Relaxed structures from a DFT study of these cases:
- a parallel bilayer of WS2 in AbA BcB stacking; under a vertical pressure of 2 GPa, sites lettered from the bottom, anions in capitals
- a parallel bilayer of WS2 midway between AbA BcB and AbA CaC stacking; under a vertical pressure of 2 GPa, sites lettered from the bottom, anions in capitals
- a parallel bilayer of WS2 in AbA AbA stacking; under a vertical pressure of 2 GPa, sites lettered from the bottom, anions in capitals
- a parallel bilayer of WS2 sliding from AbA BcB to AbA CaC stacking; under a vertical pressure of 2 GPa, sites lettered from the bottom, anions in capitals
- a parallel bilayer of WS2 with its upper layer shifted 1/6 of the cell's long diagonal from AbA AbA stacking; under a vertical pressure of 2 GPa, sites lettered from the bottom, anions in capitals
- a parallel bilayer of WS2 with its upper layer shifted 5/12 of the cell's long diagonal from AbA AbA stacking; under a vertical pressure of 2 GPa, sites lettered from the bottom, anions in capitals

They can include metastable forms, forms that only their symmetry keeps from distorting, and reference structures, such as a clean host or a free molecule. Many lattices were held, and may come from another functional.

A free-standing sheet (4 S and 2 W atoms), relaxed in r2SCAN+rVV10 under a vertical pressure of 2 GPa:
6
Lattice="2.7482 -1.5867 0 2.7482 1.5867 0 0 0 24" pbc="T T F"
S 0 0 7.144
W 1.832 0 8.704
S 0 0 10.264
S 0 0 13.736
W 1.832 0 15.296
S 0 0 16.856

A free-standing sheet (4 S and 2 W atoms), relaxed in r2SCAN+rVV10 with the layers' lateral shift held under a vertical pressure of 2 GPa:
6
Lattice="2.7482 -1.5867 0 2.7482 1.5867 0 0 0 24" pbc="T T F"
S 0.004 0 7.257
W 1.833 0 8.817
S 5.492 0 10.377
S 0.92 0 13.623
W 2.748 0 15.183
S 0.912 0 16.743

A free-standing sheet (4 S and 2 W atoms), relaxed in r2SCAN+rVV10 under a vertical pressure of 2 GPa:
6
Lattice="2.7482 -1.5867 0 2.7482 1.5867 0 0 0 24" pbc="T T F"
S 0 0 7.415
W 1.832 0 8.975
S 0 0 10.535
S 1.832 0 13.465
W 3.664 0 15.025
S 1.832 0 16.585

A free-standing sheet (4 S and 2 W atoms), relaxed in r2SCAN+rVV10 with the layers' lateral shift held under a vertical pressure of 2 GPa:
6
Lattice="2.7482 -1.5867 0 2.7482 1.5867 0 0 0 24" pbc="T T F"
S 5.495 0 7.389
W 1.832 0 8.948
S 0.002 0 10.509
S 2.288 0 13.492
W 4.123 0 15.052
S 2.291 0 16.611

A free-standing sheet (4 S and 2 W atoms), relaxed in r2SCAN+rVV10 with the layers' lateral shift held under a vertical pressure of 2 GPa:
6
Lattice="2.7482 -1.5867 0 2.7482 1.5867 0 0 0 24" pbc="T T F"
S 0 0 7.367
W 1.832 0 8.927
S 0 0 10.487
S 2.748 0 13.513
W 4.58 0 15.073
S 2.748 0 16.633

A free-standing sheet (4 S and 2 W atoms), relaxed in rev-vdW-DF2 under a vertical pressure of 2 GPa:
6
Lattice="2.7455 -1.5851 0 2.7455 1.5851 0 0 0 24" pbc="T T F"
S 0 0 7.142
W 1.83 0 8.715
S 0 0 10.29
S 0 0 13.71
W 1.83 0 15.285
S 0 0 16.858

A free-standing sheet (4 S and 2 W atoms), relaxed in rev-vdW-DF2 with the layers' lateral shift held under a vertical pressure of 2 GPa:
6
Lattice="2.7455 -1.5851 0 2.7455 1.5851 0 0 0 24" pbc="T T F"
S 0.004 0 7.257
W 1.831 0 8.83
S 5.486 0 10.405
S 0.92 0 13.595
W 2.745 0 15.169
S 0.911 0 16.743

A free-standing sheet (4 S and 2 W atoms), relaxed in rev-vdW-DF2 under a vertical pressure of 2 GPa:
6
Lattice="2.7455 -1.5851 0 2.7455 1.5851 0 0 0 24" pbc="T T F"
S 0 0 7.426
W 1.83 0 8.998
S 0 0 10.574
S 1.83 0 13.427
W 3.661 0 15.001
S 1.83 0 16.574

A free-standing sheet (4 S and 2 W atoms), relaxed in rev-vdW-DF2 with the layers' lateral shift held under a vertical pressure of 2 GPa:
6
Lattice="2.7455 -1.5851 0 2.7455 1.5851 0 0 0 24" pbc="T T F"
S 5.489 0 7.397
W 1.83 0 8.969
S 0.002 0 10.544
S 2.286 0 13.456
W 4.119 0 15.03
S 2.289 0 16.603

A free-standing sheet (4 S and 2 W atoms), relaxed in rev-vdW-DF2 with the layers' lateral shift held under a vertical pressure of 2 GPa:
6
Lattice="2.7455 -1.5851 0 2.7455 1.5851 0 0 0 24" pbc="T T F"
S 0 0 7.374
W 1.83 0 8.947
S 0 0 10.521
S 2.746 0 13.479
W 4.576 0 15.053
S 2.745 0 16.626

A free-standing sheet (4 S and 2 W atoms), relaxed in optB86b-vdW under a vertical pressure of 2 GPa:
6
Lattice="2.7439 -1.5842 0 2.7439 1.5842 0 0 0 24" pbc="T T F"
S 0 0 7.138
W 1.829 0 8.712
S 0 0 10.288
S 0 0 13.712
W 1.829 0 15.288
S 0 0 16.862

A free-standing sheet (4 S and 2 W atoms), relaxed in optB86b-vdW with the layers' lateral shift held under a vertical pressure of 2 GPa:
6
Lattice="2.7439 -1.5842 0 2.7439 1.5842 0 0 0 24" pbc="T T F"
S 0.004 0 7.252
W 1.83 0 8.826
S 5.483 0 10.401
S 0.919 0 13.599
W 2.743 0 15.174
S 0.911 0 16.748

A free-standing sheet (4 S and 2 W atoms), relaxed in optB86b-vdW under a vertical pressure of 2 GPa:
6
Lattice="2.7439 -1.5842 0 2.7439 1.5842 0 0 0 24" pbc="T T F"
S 0 0 7.418
W 1.829 0 8.991
S 0 0 10.567
S 1.829 0 13.434
W 3.659 0 15.008
S 1.829 0 16.582

A free-standing sheet (4 S and 2 W atoms), relaxed in optB86b-vdW with the layers' lateral shift held under a vertical pressure of 2 GPa:
6
Lattice="2.7439 -1.5842 0 2.7439 1.5842 0 0 0 24" pbc="T T F"
S 5.486 0 7.389
W 1.829 0 8.963
S 0.002 0 10.538
S 2.285 0 13.462
W 4.116 0 15.037
S 2.288 0 16.611

A free-standing sheet (4 S and 2 W atoms), relaxed in optB86b-vdW with the layers' lateral shift held under a vertical pressure of 2 GPa:
6
Lattice="2.7439 -1.5842 0 2.7439 1.5842 0 0 0 24" pbc="T T F"
S 0 0 7.367
W 1.829 0 8.94
S 0 0 10.515
S 2.744 0 13.485
W 4.573 0 15.06
S 2.743 0 16.633

A free-standing sheet (4 S and 2 W atoms), relaxed in LDA under a vertical pressure of 2 GPa:
6
Lattice="2.7114 -1.5654 0 2.7114 1.5654 0 0 0 24" pbc="T T F"
S 0 0 7.181
W 1.808 0 8.74
S 0 0 10.302
S 0 0 13.698
W 1.808 0 15.26
S 0 0 16.819

A free-standing sheet (4 S and 2 W atoms), relaxed in LDA with the layers' lateral shift held under a vertical pressure of 2 GPa:
6
Lattice="2.7114 -1.5654 0 2.7114 1.5654 0 0 0 24" pbc="T T F"
S 0.004 0 7.307
W 1.808 0 8.867
S 5.418 0 10.429
S 0.908 0 13.571
W 2.711 0 15.133
S 0.9 0 16.693

A free-standing sheet (4 S and 2 W atoms), relaxed in LDA under a vertical pressure of 2 GPa:
6
Lattice="2.7114 -1.5654 0 2.7114 1.5654 0 0 0 24" pbc="T T F"
S 0 0 7.506
W 1.808 0 9.065
S 0 0 10.628
S 1.808 0 13.373
W 3.615 0 14.934
S 1.808 0 16.494

A free-standing sheet (4 S and 2 W atoms), relaxed in LDA with the layers' lateral shift held under a vertical pressure of 2 GPa:
6
Lattice="2.7114 -1.5654 0 2.7114 1.5654 0 0 0 24" pbc="T T F"
S 5.42 0 7.471
W 1.808 0 9.03
S 0.002 0 10.593
S 2.258 0 13.408
W 4.067 0 14.969
S 2.261 0 16.529

A free-standing sheet (4 S and 2 W atoms), relaxed in LDA with the layers' lateral shift held under a vertical pressure of 2 GPa:
6
Lattice="2.7114 -1.5654 0 2.7114 1.5654 0 0 0 24" pbc="T T F"
S 5.422 0 7.444
W 1.808 0 9.003
S 0 0 10.565
S 2.712 0 13.435
W 4.519 0 14.997
S 2.711 0 16.556

A free-standing sheet (4 S and 2 W atoms), relaxed in r2SCAN+rVV10 with the layers' lateral shift held under a vertical pressure of 2 GPa:
6
Lattice="2.7482 -1.5867 0 2.7482 1.5867 0 0 0 24" pbc="T T F"
S 2.748 1.582 7.32
W 1.832 -0.001 8.88
S 2.748 -1.582 10.44
S 2.748 0.392 13.56
W 4.58 0.397 15.12
S 2.748 0.401 16.68
